Relaxed surfaces of CsAgThS3 (Cmcm)

Miller indices refer to the conventional cell with roughly a = 4.2 Å, b = 15.1 Å, c = 10.8 Å. A slab's termination, or an adsorbate's site, needn't be the most stable one. Unless it was free, the lattice is the bulk crystal's, which may come from another functional.

A (010) slab (4 Ag, 4 Cs, 12 S and 4 Th atoms), relaxed in r2SCAN+rVV10:
24
Lattice="4.2062 0 0 0 10.7401 0 0 0 31.1745" pbc="T T F"
Cs 0 8.055 8.5
S 0 0.378 10.01
S 0 4.992 10.01
Ag 0 2.685 10.995
S 2.103 8.055 11.012
Th 2.103 0.025 11.819
Th 2.103 5.345 11.819
Ag 0 8.055 12.536
S 2.103 2.685 12.598
S 0 5.82 13.641
S 0 10.29 13.641
Cs 0 2.685 15.421
Cs 2.103 8.055 15.753
S 2.103 0.45 17.534
S 2.103 4.92 17.534
Ag 2.103 2.685 18.639
S 0 8.055 18.576
Th 0 5.395 19.355
Th 0 10.715 19.355
S 0 2.685 20.162
Ag 2.103 8.055 20.18
S 2.103 5.748 21.164
S 2.103 10.362 21.164
Cs 2.103 2.685 22.675

A (041) slab (6 Ag, 6 Cs, 18 S and 6 Th atoms), relaxed in r2SCAN+rVV10 with the first 17 atoms held:
36
Lattice="4.2062 0 0 2.1031 22.7625 0 0 0 29.3545" pbc="T T F"
Cs 2.103 1.249 12.534
Ag 2.103 12.799 13.014
S 2.103 4.825 13.213
Th 4.206 10.052 13.295
S 2.103 15.279 13.378
Ag 2.103 7.305 13.577
Cs 2.103 18.855 14.057
S 2.103 11.088 14.847
S 4.206 7.799 14.986
Th 4.206 4.984 15.072
S 4.206 2.17 15.159
S 4.206 21.643 15.298
Cs 4.206 13.877 16.088
Ag 2.103 2.664 16.568
S 4.206 17.452 16.767
Th 2.103 22.679 16.849
S 2.103 5.144 16.931
S 2.103 19.32 8.176
Cs 2.103 11.469 9.233
S 2.103 14.913 9.692
Ag 2.103 17.406 9.781
Th 4.206 20.134 9.77
S 2.103 21.521 10.937
S 4.206 17.96 11.357
Th 4.206 15.16 11.511
S 4.206 12.332 11.608
S 2.103 9.101 11.756
Ag 4.206 19.91 17.105
Cs 2.103 8.522 17.42
S 2.103 0.888 18.392
S 2.103 20.391 18.504
S 2.103 14.687 18.703
Th 2.103 17.487 18.659
Ag 4.206 15.272 19.807
S 4.206 17.757 20.47
Cs 4.206 21.186 20.87

A (130) slab (8 Ag, 8 Cs, 24 S and 8 Th atoms), relaxed in r2SCAN+rVV10:
48
Lattice="9.8253 0 0 0 10.7401 0 0 0 28.4511" pbc="T T F"
Cs 0.222 2.685 8.678
Ag 6.323 2.685 8.673
S 3.761 2.685 8.797
S 7.082 0.429 9.03
S 7.082 4.941 9.03
Th 4.505 0.038 9.533
Th 4.505 5.332 9.533
S 4.998 8.055 9.631
S 1.729 5.777 9.842
Cs 8.591 8.055 9.78
S 1.729 10.333 9.842
Ag 2.569 8.055 10.492
Ag 3.534 2.685 11.389
Cs 7.42 2.685 12.016
S 1.058 2.685 12.071
S 4.459 0.484 12.207
S 4.459 4.886 12.207
Th 1.676 5.384 12.59
Th 1.676 10.726 12.59
S 8.791 5.837 13.086
S 2.366 8.055 13.098
S 8.791 10.273 13.086
Cs 5.89 8.055 13.203
Ag 9.704 8.055 13.796
Ag 0.866 2.685 14.655
Cs 4.679 2.685 15.248
S 1.779 0.467 15.365
S 8.203 2.685 15.353
S 1.779 4.903 15.365
Th 8.893 0.014 15.861
Th 8.893 5.356 15.861
S 6.11 5.854 16.244
S 6.11 10.256 16.244
Cs 3.149 8.055 16.435
S 9.511 8.055 16.38
Ag 7.035 8.055 17.062
Ag 8 2.685 17.959
S 8.84 0.407 18.609
S 8.84 4.963 18.609
Cs 1.978 2.685 18.671
S 5.571 2.685 18.82
Th 6.064 5.408 18.918
Th 6.064 10.703 18.918
S 3.488 5.799 19.421
S 3.488 10.311 19.421
S 6.808 8.055 19.654
Cs 0.522 8.055 19.773
Ag 4.246 8.055 19.778

A (021) slab (4 Ag, 4 Cs, 12 S and 4 Th atoms), relaxed in r2SCAN+rVV10 with the first 9 atoms held:
24
Lattice="4.2062 0 0 2.1031 13.1179 0 0 0 28.9114" pbc="T T F"
Th 4.206 8.649 12.486
S 4.206 5.963 13.332
Cs 2.103 12.932 13.918
S 2.103 9.307 14.232
S 2.103 2.835 14.357
Ag 2.103 6.82 14.555
Th 4.206 4.253 15.57
Ag 2.103 1.685 16.584
S 2.103 5.67 16.783
S 2.103 11.833 8.202
Th 4.206 13.014 9.525
Ag 2.103 10.388 10.24
S 4.206 1.541 10.338
S 2.103 7.968 10.807
Cs 2.103 4.339 11.107
S 4.206 11.34 11.621
S 4.206 12.327 16.868
Cs 4.206 8.836 17.174
S 4.206 2.554 17.79
Th 2.103 12.882 18.698
S 2.103 10.238 19.537
Cs 2.103 3.927 19.909
S 2.103 0.544 20.353
Ag 4.206 11.091 20.438

A (010) slab (8 Ag, 8 Cs, 24 S and 8 Th atoms), relaxed in r2SCAN+rVV10:
48
Lattice="8.4123 0 0 0 10.7401 0 0 0 31.7132" pbc="T T F"
Cs 8.355 2.685 8.492
Cs 2.066 8.055 8.74
S 2.053 0.449 10.252
S 6.359 0.465 10.291
S 2.053 4.921 10.252
S 6.359 4.905 10.291
S 4.227 8.055 11.218
S 8.392 8.055 11.292
Ag 2.123 2.685 11.422
Ag 6.286 2.685 11.456
Th 4.217 0.007 12.037
Th 4.217 5.363 12.037
Th 8.405 5.382 12.137
Th 8.405 10.728 12.137
Ag 2.13 8.055 12.731
Ag 6.282 8.055 12.762
S 0.016 2.685 12.945
S 4.193 2.685 12.921
S 2.144 5.827 13.888
S 6.271 5.825 13.902
S 2.144 10.283 13.888
S 6.271 10.285 13.902
Cs 2.113 2.685 15.719
Cs 6.302 2.685 15.717
Cs 4.213 8.055 15.996
Cs 8.402 8.055 15.994
S 4.244 0.455 17.812
S 8.372 0.457 17.825
S 4.244 4.915 17.812
S 8.372 4.913 17.825
S 2.087 8.055 18.769
S 6.323 8.055 18.793
Ag 4.233 2.685 18.952
Ag 8.385 2.685 18.982
Th 2.111 0.012 19.576
Th 2.111 5.358 19.576
Th 6.299 5.377 19.676
Th 6.299 10.733 19.676
Ag 4.229 8.055 20.257
Ag 8.392 8.055 20.291
S 2.123 2.685 20.421
S 6.288 2.685 20.495
S 4.156 5.835 21.423
S 4.156 10.275 21.423
S 0.05 5.819 21.461
S 0.05 10.291 21.461
Cs 0.037 2.685 22.973
Cs 2.16 8.055 23.221
